Relaxed point defects in Cu2ZnSnSe2S2 (Fmm2)

Each is one defect in a periodic cell, named by the atoms that it adds and removes. Nearby atoms may have rearranged, and its site needn't be the most stable one. Unless it was free, the lattice is the bulk crystal's, which may come from another functional.

Cu in place of one Sn atom (Cu13S12Se12Sn5Zn6, charge -3), loosely relaxed in r2SCAN:
48
Lattice="-3.897 7.8771 5.5754 -3.897 7.8771 -5.5754 -7.794 -7.8771 0" pbc="T T T"
S -9.786 0.002 -4.435
S -9.683 3.926 -4.41
S -5.89 3.936 -4.425
S -5.806 7.87 -4.411
Zn -11.685 0.002 -3.023
Sn -11.708 3.947 -2.968
Zn -7.779 3.947 -3.016
Sn -3.874 3.936 -2.97
Sn -7.803 -0.021 -2.936
Sn -7.795 7.908 -2.938
Se -7.797 -2.11 -1.455
Se -11.694 1.891 -1.432
Se -3.89 1.891 -1.437
Se -7.8 2.072 -1.432
Se -7.748 5.826 -1.43
Se -11.679 5.998 -1.438
Se -3.884 5.997 -1.421
Se -7.774 9.979 -1.445
Cu -5.869 -1.972 -0.005
Cu -9.763 1.911 0.048
Cu -5.851 1.98 0.002
Cu -1.888 1.967 -0.048
Cu -13.721 5.926 -0.047
Cu -9.738 5.907 0.002
Cu -9.749 9.835 -0.012
Cu -9.74 -1.94 0.05
Cu -5.823 5.969 0.099
Cu -5.875 9.824 0.065
S -9.788 -0.014 1.219
S -5.898 -0.006 1.162
S -9.784 3.923 1.163
S -5.788 3.945 1.187
S -2.011 3.922 1.158
S -13.567 3.957 1.163
S -9.675 7.876 1.194
S -5.787 7.902 1.242
Zn -7.912 -0.015 2.471
Zn -7.665 7.885 2.499
Cu -3.897 7.863 2.521
Zn -11.691 3.776 2.637
Sn -7.796 3.941 2.629
Zn -3.881 4.095 2.646
Se -11.701 1.894 4.051
Se -7.796 1.87 4.124
Se -7.792 6.001 4.138
Se -3.898 5.977 4.064
Cu -9.834 1.971 5.52
Cu -5.789 5.92 5.515

Cu in place of one Sn atom (Cu13S12Se12Sn5Zn6, charge -1, atomic moments summing to 1.7 μB), relaxed in r2SCAN:
48
Lattice="-3.897 7.8771 5.5754 -3.897 7.8771 -5.5754 -7.794 -7.8771 0" pbc="T T T"
S -9.785 0 -4.429
S -9.694 3.924 -4.403
S -5.878 3.947 -4.426
S -5.812 7.868 -4.406
Zn -11.687 0.002 -3.017
Zn -7.785 3.953 -3.016
Sn -7.804 -0.014 -2.947
Sn -11.693 3.943 -2.943
Sn -3.89 3.957 -2.946
Sn -7.806 7.903 -2.938
Se -7.795 -2.092 -1.434
Se -11.684 1.889 -1.426
Se -3.882 1.884 -1.445
Se -7.785 2.054 -1.431
Se -7.771 5.836 -1.437
Se -11.693 5.994 -1.428
Se -3.878 6.002 -1.414
Se -7.775 9.972 -1.434
Cu -13.749 5.903 -0.058
Cu -5.844 -1.967 -0.011
Cu -9.732 1.916 0.039
Cu -5.834 1.966 -0.008
Cu -1.889 1.969 -0.047
Cu -9.749 5.901 0.003
Cu -9.751 9.845 -0.001
Cu -9.714 -1.917 0.061
Cu -5.839 5.949 0.067
Cu -5.865 9.816 0.067
S -9.775 0.004 1.244
S -5.899 -0.009 1.169
S -9.786 3.922 1.166
S -5.797 3.938 1.177
S -1.98 3.927 1.152
S -13.591 3.951 1.168
S -9.692 7.876 1.19
S -5.798 7.876 1.229
Cu -11.684 0.004 2.498
Zn -7.883 0 2.518
Zn -7.692 7.876 2.492
Zn -11.688 3.8 2.621
Sn -7.795 3.935 2.631
Zn -3.89 4.068 2.617
Se -11.701 1.876 4.042
Se -3.898 5.997 4.035
Se -7.801 1.879 4.147
Se -7.786 6.002 4.135
Cu -9.856 1.978 5.509
Cu -5.781 5.905 5.506

Cu in place of one Sn atom (Cu13S12Se12Sn5Zn6, charge -2, atomic moments summing to 0.9 μB), relaxed in r2SCAN:
48
Lattice="-3.897 7.8771 5.5754 -3.897 7.8771 -5.5754 -7.794 -7.8771 0" pbc="T T T"
S -9.789 -0.006 -4.434
S -9.692 3.925 -4.403
S -5.881 3.944 -4.427
S -5.807 7.871 -4.412
Zn -11.687 0.001 -3.02
Sn -11.7 3.942 -2.956
Zn -7.787 3.951 -3.013
Sn -3.884 3.952 -2.952
Sn -7.811 -0.016 -2.941
Sn -7.797 7.906 -2.943
Se -7.776 -2.093 -1.452
Se -11.692 1.889 -1.428
Se -3.891 1.894 -1.436
Se -7.803 2.06 -1.422
Se -7.757 5.837 -1.434
Se -11.682 5.992 -1.427
Se -3.871 5.999 -1.415
Se -7.777 9.97 -1.44
Cu -13.747 5.902 -0.073
Cu -5.842 -1.967 -0.003
Cu -9.695 -1.945 0.043
Cu -5.846 1.974 -0.004
Cu -1.887 1.971 -0.048
Cu -9.74 5.9 0.004
Cu -9.751 9.84 -0.004
Cu -9.757 1.901 0.061
Cu -5.828 5.961 0.081
Cu -5.874 9.825 0.065
S -9.767 -0.036 1.235
S -5.898 -0.006 1.171
S -9.784 3.918 1.168
S -5.801 3.944 1.179
S -1.996 3.919 1.163
S -13.586 3.959 1.166
S -9.692 7.877 1.194
S -5.804 7.892 1.235
Cu -11.675 0.013 2.488
Zn -7.888 -0.009 2.511
Zn -7.689 7.896 2.496
Zn -11.7 3.799 2.632
Sn -7.797 3.937 2.631
Zn -3.885 4.075 2.63
Se -11.703 1.9 4.04
Se -3.899 5.995 4.025
Se -7.802 1.878 4.144
Se -7.787 6.007 4.132
Cu -9.85 1.962 5.52
Cu -5.786 5.91 5.509

Zn in place of one S atom (Cu12S11Se12Sn6Zn7, charge -2), loosely relaxed in r2SCAN:
48
Lattice="-3.897 7.8771 5.5754 -3.897 7.8771 -5.5754 -7.794 -7.8771 0" pbc="T T T"
Cu -5.921 5.866 -5.511
S -9.615 3.885 -4.385
S -5.853 3.918 -4.369
S -5.897 7.833 -4.376
Zn -11.576 -0.019 -3.31
Sn -7.801 0.088 -3.124
Zn -7.779 3.866 -2.981
Sn -3.899 3.916 -2.865
Sn -7.846 7.84 -2.899
Sn -11.637 4.11 -2.697
Se -7.743 -1.996 -1.458
Se -11.655 1.68 -1.52
Se -3.874 6.061 -1.517
Se -7.767 9.946 -1.463
Se -7.713 2.038 -1.38
Se -7.886 5.783 -1.401
Se -3.875 1.878 -1.337
Se -11.967 6.612 -0.84
Cu -13.9 5.434 -0.188
Cu -9.738 -1.976 -0.056
Cu -9.757 1.966 -0.08
Cu -5.845 5.904 -0.088
Cu -5.782 9.747 -0.071
Cu -9.683 9.845 0.029
Cu -5.872 -2.019 0.053
Cu -5.858 1.89 0.11
Cu -1.957 1.958 0.134
Cu -9.828 5.967 0.127
Zn -13.683 7.822 0.636
S -9.814 3.912 1.139
S -5.795 3.944 1.116
S -9.633 -0.016 1.153
S -1.962 3.958 1.156
S -5.854 7.819 1.166
S -5.799 11.659 1.224
S -5.969 -0.072 1.261
S -9.449 7.937 1.252
Zn -3.859 3.879 2.431
Sn -11.635 -0.03 2.562
Zn -11.66 4.006 2.601
Sn -7.785 4.036 2.577
Zn -7.671 7.921 2.649
Zn -7.864 0.016 2.674
Se -4.061 5.755 4.037
Se -11.774 2.022 4.109
Se -7.712 2.008 4.125
Se -7.813 6.027 4.177
Cu -9.777 2.314 5.245

Zn in place of one Se atom (Cu12S12Se11Sn6Zn7, charge -2), loosely relaxed in r2SCAN:
48
Lattice="-3.897 7.8771 5.5754 -3.897 7.8771 -5.5754 -7.794 -7.8771 0" pbc="T T T"
S -9.7 -0.012 -4.596
S -5.85 7.876 -4.556
S -5.868 3.836 -4.412
S -9.715 3.904 -4.422
Zn -11.67 0.281 -3.391
Zn -7.79 3.879 -3.134
Sn -7.804 -0.052 -3.006
Sn -11.739 3.317 -2.963
Sn -7.75 7.842 -2.985
Sn -4.008 4.204 -2.598
Se -7.827 -2.087 -1.464
Se -3.996 1.778 -1.452
Se -7.887 2.003 -1.464
Se -11.692 5.632 -1.547
Se -7.748 5.765 -1.486
Se -7.621 9.914 -1.459
Se -3.904 7.005 -1.313
Zn -11.707 1.605 -0.76
Cu -9.839 -1.906 -0.072
Cu -2.045 2.026 -0.096
Cu -13.593 5.821 -0.058
Cu -9.774 5.791 -0.111
Cu -5.796 5.963 -0.074
Cu -5.912 -1.989 0.031
Cu -5.914 1.956 0.011
Cu -9.595 9.763 0.018
Cu -9.744 13.688 0.039
Cu -9.563 1.875 0.264
Cu -6.079 9.837 0.398
S -5.764 3.972 1.107
S -2.036 3.984 1.069
S -9.698 7.751 1.125
S -5.894 -0.028 1.203
S -9.776 3.877 1.152
S -9.594 -0.081 1.339
S -5.977 7.809 1.316
S -5.885 11.852 1.274
Zn -11.722 3.892 2.491
Zn -3.869 3.943 2.479
Sn -7.764 3.926 2.649
Zn -7.697 -0.225 2.713
Zn -7.904 7.798 2.659
Sn -3.888 7.851 2.671
Se -7.637 1.783 4.114
Se -11.67 2.053 4.149
Se -3.901 5.771 4.145
Se -7.813 5.956 4.231
Cu -9.621 2.027 5.454

Zn in place of one Se atom (Cu12S12Se11Sn6Zn7, charge -4), relaxed in r2SCAN:
48
Lattice="-3.897 7.8771 5.5754 -3.897 7.8771 -5.5754 -7.794 -7.8771 0" pbc="T T T"
Cu -5.788 5.93 -5.431
S -9.976 0.152 -4.392
S -5.934 3.864 -4.418
S -9.708 4.023 -4.43
S -5.678 7.925 -4.334
Sn -7.757 -0.056 -3.102
Zn -7.862 3.911 -3.068
Sn -4.023 3.964 -2.877
Sn -7.774 7.818 -2.929
Zn -11.697 0.291 -2.767
Sn -11.69 3.911 -2.813
Se -7.707 -2.238 -1.577
Se -7.762 2.066 -1.465
Se -3.851 6.064 -1.472
Se -7.703 9.997 -1.476
Se -3.857 1.862 -1.442
Se -7.774 5.658 -1.4
Se -11.751 6.2 -1.433
Zn -11.64 1.939 -0.97
Cu -9.641 -2.083 -0.163
Cu -5.822 -1.913 -0.065
Cu -9.689 9.79 -0.072
Cu -5.826 2.016 0.011
Cu -1.914 1.966 0.032
Cu -9.792 5.74 -0.049
Cu -5.773 5.891 -0.042
Cu -13.696 6.068 0.032
Cu -9.382 1.711 0.185
Cu -6.09 9.823 0.244
S -10.539 3.567 0.506
S -9.49 7.764 1.016
S -9.54 -0.223 1.15
S -5.91 0.029 1.139
S -1.957 3.952 1.14
S -5.67 3.964 1.177
S -5.899 7.825 1.18
S -5.998 11.888 1.163
Sn -7.999 4.179 2.318
Zn -11.812 3.815 2.406
Zn -3.824 3.986 2.502
Sn -11.612 -0.03 2.647
Zn -7.721 0.157 2.613
Zn -7.784 7.813 2.597
Se -11.683 2.119 4.134
Se -7.742 2.079 4.076
Se -3.915 5.747 4.167
Se -7.677 6.055 4.231
Cu -9.677 2.064 5.525

Zn in place of one Sn atom (Cu12S12Se12Sn5Zn7, charge -2), loosely relaxed in r2SCAN:
48
Lattice="-3.897 7.8771 5.5754 -3.897 7.8771 -5.5754 -7.794 -7.8771 0" pbc="T T T"
S -9.777 -0.001 -4.43
S -9.693 3.927 -4.41
S -5.885 3.941 -4.424
S -5.809 7.869 -4.412
Zn -11.685 0.003 -3.022
Sn -11.705 3.946 -2.962
Zn -7.784 3.946 -3.021
Sn -3.879 3.937 -2.965
Sn -7.798 -0.015 -2.947
Sn -7.795 7.9 -2.944
Se -7.804 -2.086 -1.454
Se -11.687 1.891 -1.433
Se -3.893 1.889 -1.437
Se -7.798 2.06 -1.439
Se -7.76 5.826 -1.437
Se -11.68 5.995 -1.434
Se -3.889 5.997 -1.426
Se -7.771 9.962 -1.441
Cu -5.873 -1.973 -0.006
Cu -9.752 -1.943 0.044
Cu -9.754 1.929 0.036
Cu -5.855 1.971 0.002
Cu -1.906 1.96 -0.04
Cu -13.708 5.927 -0.042
Cu -9.741 5.906 0.002
Cu -9.743 9.844 -0.004
Cu -5.858 9.827 0.05
Cu -5.83 5.946 0.07
S -1.994 3.921 1.148
S -9.758 -0.005 1.22
S -5.895 -0.009 1.168
S -9.781 3.928 1.16
S -5.795 3.935 1.179
S -13.584 3.955 1.155
S -9.684 7.876 1.184
S -5.816 7.885 1.228
Zn -7.878 -0.005 2.515
Zn -7.7 7.88 2.52
Zn -11.683 0.004 2.581
Zn -11.697 3.825 2.603
Sn -7.796 3.942 2.627
Zn -3.878 4.044 2.61
Se -7.785 1.881 4.135
Se -11.691 1.951 4.066
Se -3.899 5.929 4.063
Se -7.797 5.998 4.14
Cu -9.803 1.971 5.533
Cu -5.808 5.92 5.527

Sn in place of one S atom (Cu12S11Se12Sn7Zn6, charge -2), loosely relaxed in r2SCAN:
48
Lattice="-3.897 7.8771 5.5754 -3.897 7.8771 -5.5754 -7.794 -7.8771 0" pbc="T T T"
Cu -5.92 5.894 -5.538
S -9.507 4.091 -4.473
S -5.835 3.918 -4.399
S -5.914 7.858 -4.347
Sn -7.783 0.004 -3.058
Zn -7.724 3.875 -3.003
Zn -4.013 7.912 -2.995
Sn -3.874 3.942 -2.907
Sn -11.516 3.99 -2.922
Sn -7.899 7.858 -2.911
Se -7.741 -2.034 -1.422
Se -11.692 1.859 -1.402
Se -3.87 1.865 -1.425
Se -7.742 2.029 -1.417
Se -7.815 5.788 -1.422
Se -3.852 6.027 -1.43
Se -7.817 9.941 -1.445
Se -11.832 6.014 -1.272
Cu -5.978 -5.571 -0.134
Cu -13.829 5.594 -0.076
Cu -9.701 -1.97 0.015
Cu -5.847 -1.824 0.011
Cu -5.832 1.942 0.005
Cu -9.73 1.959 -0.004
Cu -9.789 5.924 0.024
Cu -5.837 5.914 -0.038
Cu -9.781 9.815 0
Cu -5.881 9.776 -0.026
Cu -1.979 1.959 0.078
Sn -13.803 7.902 0.818
S -5.634 3.934 1.031
S -5.848 7.831 1.149
S -9.692 -3.941 1.189
S -9.666 -0.008 1.194
S -6.008 0.053 1.247
S -9.786 3.926 1.158
S -9.538 7.876 1.208
S -5.803 11.682 1.199
Zn -3.835 3.894 2.465
Zn -11.643 4.025 2.537
Sn -11.668 -0.003 2.617
Sn -7.664 3.905 2.568
Zn -7.704 7.862 2.589
Zn -7.863 0.003 2.709
Se -11.802 2.107 4.07
Se -4.019 5.758 4.057
Se -7.804 6.007 4.134
Se -7.89 1.898 4.246

Sn in place of one S atom (Cu12S11Se12Sn7Zn6, charge -1, atomic moments summing to 0.7 μB), relaxed in r2SCAN:
48
Lattice="-3.897 7.8771 5.5754 -3.897 7.8771 -5.5754 -7.794 -7.8771 0" pbc="T T T"
Cu -5.915 5.899 -5.503
S -5.845 3.919 -4.389
S -9.546 3.978 -4.442
S -5.911 7.864 -4.329
Sn -7.797 0.025 -3.03
Zn -7.728 3.889 -2.977
Zn -4.004 7.911 -2.969
Sn -3.884 3.944 -2.897
Sn -11.568 3.962 -2.935
Sn -7.891 7.859 -2.898
Se -7.729 -2.028 -1.42
Se -11.693 1.882 -1.383
Se -3.877 1.87 -1.406
Se -7.722 2.044 -1.396
Se -7.817 5.795 -1.408
Se -3.869 6.009 -1.405
Se -7.799 9.946 -1.435
Se -11.775 6.008 -1.331
Cu -13.8 5.56 -0.198
Cu -9.7 -1.967 -0.004
Cu -5.824 -1.928 0.026
Cu -5.824 1.947 0.048
Cu -9.716 1.961 -0.016
Cu -9.785 5.931 0.037
Cu -5.838 5.906 -0.022
Cu -9.755 9.825 0.01
Cu -5.865 9.819 0.002
Cu -1.993 1.962 0.098
Sn -13.836 7.871 0.818
S -5.744 3.937 1.117
S -5.86 7.849 1.149
S -9.731 -3.927 1.184
S -9.671 -0.005 1.176
S -5.965 -0.003 1.213
S -13.591 3.865 1.214
S -9.77 3.922 1.157
S -9.56 7.885 1.215
Zn -3.859 3.893 2.492
Sn -11.672 0.002 2.597
Zn -7.836 -0.014 2.64
Zn -11.639 4.028 2.554
Sn -7.733 3.973 2.584
Zn -7.718 7.883 2.585
Se -7.78 1.933 4.126
Se -11.812 2.09 4.08
Se -4.041 5.78 4.057
Se -7.783 6.012 4.144
Cu -9.818 2.294 5.299

Sn in place of one Cu atom (Cu11S12Se12Sn7Zn6, charge +3), loosely relaxed in r2SCAN:
48
Lattice="-3.897 7.8771 5.5754 -3.897 7.8771 -5.5754 -7.794 -7.8771 0" pbc="T T T"
Cu -5.855 5.898 -5.572
S -5.855 3.943 -4.411
S -5.826 7.855 -4.412
S -9.773 -0.097 -4.349
S -9.688 4.032 -4.323
Zn -7.659 3.943 -2.952
Zn -4.017 7.859 -2.965
Sn -7.66 0.004 -2.858
Sn -11.833 3.942 -2.867
Sn -3.878 3.953 -2.938
Sn -7.812 7.864 -2.948
Se -7.809 -2.085 -1.423
Se -11.688 1.867 -1.424
Se -3.904 1.89 -1.443
Se -7.797 2.066 -1.405
Se -7.802 5.824 -1.425
Se -11.665 6.017 -1.418
Se -3.889 5.997 -1.422
Se -7.795 9.925 -1.446
Cu -9.765 -1.957 0.011
Cu -5.851 -1.971 -0.039
Cu -9.767 1.965 -0.009
Cu -5.854 1.963 -0.001
Cu -13.649 5.899 -0.04
Cu -9.742 5.893 0.014
Cu -5.867 5.904 -0.014
Cu -5.871 9.849 -0.021
Cu -2.068 1.967 0.09
Cu -9.653 9.835 0.086
S -5.885 -0.018 1.136
S -13.605 3.941 1.136
S -9.788 3.912 1.139
S -5.793 3.936 1.136
S -2.021 3.954 1.144
S -5.898 7.878 1.116
S -9.692 0.013 1.151
S -9.667 7.849 1.167
Zn -7.79 -0.101 2.48
Zn -11.691 4.034 2.465
Sn -7.783 4.07 2.542
Sn -3.915 7.745 2.53
Zn -3.922 3.92 2.553
Zn -7.76 7.894 2.558
Se -7.59 1.896 4.078
Se -11.901 2.035 4.054
Se -3.908 5.797 4.144
Se -7.773 6.024 4.154
Sn -9.752 1.974 5.442

Sn in place of one Cu atom (Cu11S12Se12Sn7Zn6, charge +1), loosely relaxed in r2SCAN:
48
Lattice="-3.897 7.8771 5.5754 -3.897 7.8771 -5.5754 -7.794 -7.8771 0" pbc="T T T"
Cu -5.866 5.89 -5.542
Sn -9.434 1.951 -5.344
S -5.908 3.927 -4.396
S -5.832 7.858 -4.403
S -9.881 -0.501 -4.213
S -9.753 4.403 -4.22
Zn -7.779 4.009 -2.956
Sn -7.84 7.897 -2.963
Sn -7.82 -0.077 -2.896
Sn -3.894 3.931 -2.946
Sn -11.78 4.018 -2.877
Zn -4.008 7.802 -2.946
Se -11.667 1.887 -1.483
Se -7.836 2.051 -1.47
Se -7.79 -2.125 -1.401
Se -3.864 1.883 -1.431
Se -7.791 5.882 -1.394
Se -3.932 5.947 -1.38
Se -11.734 6.085 -1.405
Se -7.764 9.931 -1.429
Cu -5.816 -1.774 -0.145
Cu -5.873 2.046 -0.099
Cu -13.688 5.666 -0.095
Cu -9.769 -1.994 -0.004
Cu -9.773 1.968 -0.006
Cu -1.94 1.958 0.039
Cu -9.776 5.937 -0.017
Cu -5.874 5.96 0.025
Cu -9.731 9.849 0.026
Cu -5.819 9.779 -0.045
S -9.727 -0.011 1.122
S -5.885 0.105 1.094
S -9.814 3.942 1.104
S -5.782 3.971 1.091
S -2.007 3.927 1.164
S -9.749 7.877 1.176
S -5.878 7.878 1.181
S -5.788 11.674 1.191
Zn -7.799 -0.068 2.422
Zn -11.669 3.931 2.537
Zn -3.93 3.899 2.531
Sn -7.785 4.05 2.482
Zn -7.813 7.916 2.537
Sn -3.889 7.812 2.617
Se -7.536 1.921 3.845
Se -11.661 2.024 4.148
Se -3.939 5.765 4.128
Se -7.748 6.018 4.097

Sn in place of one Cu atom (Cu11S12Se12Sn7Zn6, charge +2, atomic moments summing to 0.8 μB), loosely relaxed in r2SCAN:
48
Lattice="-3.897 7.8771 5.5754 -3.897 7.8771 -5.5754 -7.794 -7.8771 0" pbc="T T T"
Cu -5.851 5.897 -5.562
S -5.877 3.937 -4.407
S -5.807 7.857 -4.402
S -9.788 -0.277 -4.245
S -9.703 4.198 -4.242
Sn -7.808 7.878 -2.952
Sn -7.702 -0.031 -2.857
Sn -3.888 3.938 -2.942
Sn -11.796 3.977 -2.858
Zn -7.699 3.966 -2.949
Zn -3.992 7.837 -2.942
Se -7.782 -2.113 -1.415
Se -11.685 1.879 -1.435
Se -3.909 1.882 -1.434
Se -7.815 2.061 -1.425
Se -7.796 5.845 -1.413
Se -3.894 5.969 -1.402
Se -11.691 6.055 -1.409
Se -7.773 9.93 -1.441
Cu -5.824 -1.903 -0.059
Cu -13.667 5.83 -0.057
Cu -9.749 -1.976 0.003
Cu -9.771 1.965 -0.005
Cu -5.872 1.993 -0.024
Cu -9.753 5.916 0.005
Cu -5.863 5.903 -0.016
Cu -5.855 9.821 -0.01
Cu -2.038 1.964 0.085
Cu -9.68 9.842 0.055
S -9.7 -0.001 1.134
S -5.874 0.031 1.124
S -13.613 3.899 1.138
S -9.783 3.93 1.119
S -5.778 3.948 1.129
S -5.906 7.856 1.122
S -1.999 3.944 1.158
S -9.691 7.868 1.173
Zn -7.787 -0.076 2.457
Zn -11.688 4.012 2.455
Sn -7.775 4.049 2.528
Sn -3.918 7.77 2.533
Zn -3.91 3.918 2.553
Zn -7.775 7.895 2.557
Se -7.57 1.9 3.984
Se -11.911 2.041 3.987
Se -3.915 5.802 4.129
Se -7.758 6.013 4.135
Sn -9.744 1.962 5.541

Sn in place of one Zn atom (Cu12S12Se12Sn7Zn5, charge +2), loosely relaxed in r2SCAN:
48
Lattice="-3.897 7.8771 5.5754 -3.897 7.8771 -5.5754 -7.794 -7.8771 0" pbc="T T T"
S -9.715 0.006 -4.47
S -5.886 7.864 -4.492
S -9.689 3.936 -4.415
S -5.897 3.942 -4.441
Sn -3.905 3.842 -3.016
Zn -7.786 3.945 -3.027
Sn -11.689 4.057 -3.006
Sn -3.906 7.888 -2.987
Sn -7.69 0.009 -2.906
Sn -7.903 7.888 -2.916
Se -7.799 -2.06 -1.439
Se -3.916 1.861 -1.436
Se -7.792 2.075 -1.437
Se -7.775 5.82 -1.444
Se -3.887 5.891 -1.36
Se -11.667 6.031 -1.414
Se -7.779 9.942 -1.437
Se -11.667 2.009 -1.35
Cu -9.714 -1.978 0.036
Cu -5.876 -1.979 -0.002
Cu -9.699 1.979 0.045
Cu -5.87 1.969 0.004
Cu -1.967 1.97 -0.045
Cu -13.649 5.916 -0.028
Cu -9.725 5.915 0.005
Cu -5.887 5.903 0.04
Cu -9.74 9.852 -0.003
Cu -5.884 9.857 0.03
S -5.922 -0.009 1.13
S -2 3.911 1.149
S -9.668 7.883 1.15
S -9.705 -0.004 1.166
S -5.799 3.928 1.169
S -13.582 3.958 1.158
S -9.778 3.953 1.166
S -5.871 7.878 1.154
Zn -7.768 7.859 2.546
Sn -11.691 0.005 2.631
Zn -7.805 0.018 2.553
Zn -11.679 3.936 2.558
Sn -7.789 3.938 2.632
Zn -3.901 3.94 2.558
Se -7.775 1.884 4.142
Se -11.686 2.06 4.134
Se -3.892 5.825 4.127
Se -7.822 5.999 4.134
Cu -9.74 1.994 5.546
Cu -5.878 5.895 5.521

Zn in place of one Cu atom (Cu23S24Se24Sn12Zn13, charge +1), relaxed in r2SCAN:
96
Lattice="0 -11.8157 5.5754 7.794 0 -11.1507 7.794 0 11.1507" pbc="T T T"
Zn 7.756 -0.007 -8.578
Sn 7.794 -3.934 -8.534
Se 7.786 -5.991 -7.016
Se 7.799 -1.884 -7.009
Cu 5.84 -1.967 -5.574
Cu 9.735 -1.974 -5.563
S 5.797 -7.872 -4.428
S 9.79 -7.867 -4.394
S 9.707 -3.951 -4.419
S 5.889 -3.938 -4.416
S 5.811 0.001 -4.415
S 9.79 -0.005 -4.41
Sn 3.898 -3.947 -2.955
Zn 7.797 -3.945 -3.032
Sn 11.697 -3.941 -2.954
Zn 3.905 -0.047 -3.045
Zn 11.695 -0.012 -3.021
Sn 7.75 -7.888 -2.932
Sn 7.801 -0.011 -2.946
Se 7.802 -9.943 -1.425
Se 3.901 -6 -1.439
Se 11.683 -5.996 -1.435
Se 7.804 -5.825 -1.437
Se 7.8 -2.071 -1.439
Se 3.903 -1.889 -1.437
Se 11.684 -1.886 -1.437
Cu 5.84 -9.848 0.002
Cu 9.741 -9.846 0.021
Cu 5.846 -5.908 0.001
Cu 9.738 -5.906 0.011
Cu 13.628 -5.908 0.002
Cu 1.94 -1.968 -0.018
Cu 5.852 -1.974 -0.006
Cu 9.736 -1.969 0.006
Cu 13.62 -1.974 -0.002
S 1.906 -7.878 1.145
S 5.893 -7.882 1.161
S 9.706 -7.876 1.164
S 13.685 -7.877 1.163
S 1.996 -3.931 1.159
S 5.812 -3.939 1.158
S 9.788 -3.938 1.162
S 13.601 -3.941 1.156
S 1.913 -0.012 1.18
S 5.906 -0.009 1.153
S 9.707 0.001 1.156
S 13.679 -0.009 1.162
Zn 3.908 -3.922 2.542
Zn 11.695 -3.947 2.549
Zn 7.804 -7.882 2.557
Sn 11.693 -7.878 2.63
Sn 3.896 -7.819 2.591
Sn 7.801 -3.943 2.626
Zn 7.814 -0.012 2.554
Sn 11.685 -0.008 2.628
Se 3.969 -9.924 4.095
Se 11.69 -9.942 4.135
Se 7.801 -9.765 4.139
Se 7.794 -6.002 4.136
Se 3.905 -5.801 4.145
Se 11.681 -5.82 4.14
Se 3.888 -2.051 4.141
Se 11.694 -2.064 4.137
Se 7.792 -1.886 4.14
Zn 1.957 -9.847 5.472
Cu 5.878 -9.845 5.605
Cu 9.742 -9.844 5.58
Cu 13.605 -9.849 5.602
Cu 1.943 -5.909 5.556
Cu 5.852 -5.9 5.578
Cu 9.731 -5.902 5.579
Cu 13.622 -5.901 5.569
Cu 5.837 -1.964 5.577
Cu 9.74 -1.968 5.569
S 5.819 -7.869 6.736
S 9.788 -7.875 6.732
S 5.892 -3.934 6.734
S 9.704 -3.933 6.734
Zn 3.947 -7.869 8.147
Zn 11.684 -7.881 8.126
Zn 7.8 -3.962 8.122
Sn 3.951 -11.806 8.22
Sn 7.812 -7.88 8.205
Sn 7.807 -0.059 8.167
Se 7.789 -9.942 9.708
Se 3.894 -9.752 9.725
Se 11.697 -9.763 9.71
Se 7.789 -5.827 9.719
Se 7.784 -2.076 9.719
Cu 9.737 -9.843 11.135
Cu 9.739 -5.899 11.147
Cu 5.845 -9.84 11.154
S 5.812 -11.809 12.31
S 9.799 -11.809 12.298
Zn 7.8 -7.834 13.678
Se 7.734 -9.771 15.246

Cu in place of one Zn atom (Cu25S24Se24Sn12Zn11, charge -1), relaxed in r2SCAN:
96
Lattice="0 -11.8157 5.5754 7.794 0 -11.1507 7.794 0 11.1507" pbc="T T T"
Cu 7.797 0 -8.675
Sn 7.797 -3.9 -8.475
Se 7.791 -6.004 -7.012
Se 7.794 -1.818 -7.038
Cu 5.848 -5.906 -5.56
Cu 9.729 -5.906 -5.561
Cu 5.878 -1.964 -5.593
Cu 9.704 -1.967 -5.591
S 5.813 -7.87 -4.395
S 9.779 -7.871 -4.394
S 5.893 -3.93 -4.421
S 9.7 -3.93 -4.42
Zn 7.797 -3.948 -3.029
Sn 7.797 -0.002 -2.954
Zn 11.689 -0.001 -3.018
Sn 7.795 -7.917 -2.902
Sn 3.911 -3.944 -2.949
Sn 11.681 -3.943 -2.945
Se 7.792 -9.998 -1.46
Se 3.889 -6.002 -1.432
Se 11.694 -6.002 -1.431
Se 7.791 -5.814 -1.439
Se 7.791 -2.059 -1.441
Se 3.887 -1.882 -1.434
Se 11.697 -1.884 -1.427
Cu 5.879 -9.842 -0.016
Cu 9.703 -9.843 -0.012
Cu 1.94 -5.904 0.017
Cu 5.839 -5.903 0.005
Cu 9.735 -5.902 0.005
Cu 13.637 -5.905 0.023
Cu 1.947 -1.96 0.031
Cu 5.835 -1.963 0.002
Cu 9.736 -1.962 0.007
Cu 13.638 -1.958 0.03
S 5.807 -11.812 1.16
S 9.788 -11.814 1.162
S 1.91 -7.878 1.166
S 5.892 -7.877 1.158
S 9.7 -7.875 1.157
S 13.679 -7.883 1.168
S 1.983 -3.941 1.179
S 5.802 -3.933 1.166
S 9.792 -3.934 1.17
S 13.611 -3.937 1.179
S 5.899 0.001 1.171
Zn 7.797 -7.884 2.547
Zn 3.905 -11.813 2.554
Sn 3.907 -7.873 2.629
Sn 11.684 -7.873 2.631
Zn 3.891 -3.921 2.56
Sn 7.796 -3.935 2.626
Zn 11.706 -3.918 2.562
Sn 3.856 -0.001 2.589
Sn 11.736 0.001 2.591
Se 3.885 -9.933 4.144
Se 11.697 -9.933 4.146
Se 7.791 -9.761 4.138
Se 7.791 -5.997 4.137
Se 3.89 -5.814 4.144
Se 11.694 -5.812 4.144
Se 3.889 -2.041 4.137
Se 11.693 -2.039 4.14
Se 7.79 -1.881 4.147
Cu 1.944 -9.849 5.607
Cu 5.834 -9.846 5.581
Cu 9.738 -9.846 5.582
Cu 13.635 -9.849 5.608
Cu 5.838 -5.903 5.584
Cu 9.738 -5.903 5.585
Cu 5.828 -1.964 5.577
Cu 9.744 -1.962 5.577
S 1.879 -11.813 6.744
S 9.693 -11.811 6.748
S 13.716 -11.813 6.748
S 5.805 -7.875 6.74
S 9.788 -7.876 6.744
S 5.886 -3.935 6.745
S 9.705 -3.932 6.741
Zn 7.796 -11.814 8.13
Zn 3.892 -7.894 8.134
Zn 11.703 -7.897 8.137
Zn 7.798 -3.927 8.132
Sn 7.796 -7.878 8.204
Sn 7.794 0 8.214
Se 7.788 -9.933 9.723
Se 3.885 -9.774 9.711
Se 11.694 -9.777 9.717
Se 7.791 -5.818 9.719
Se 7.794 -2.06 9.726
Cu 5.823 -9.848 11.147
Cu 9.743 -9.846 11.154
S 5.804 -11.813 12.316
S 9.785 -11.814 12.32
Zn 7.796 -7.88 13.708
Se 7.793 -9.756 15.301
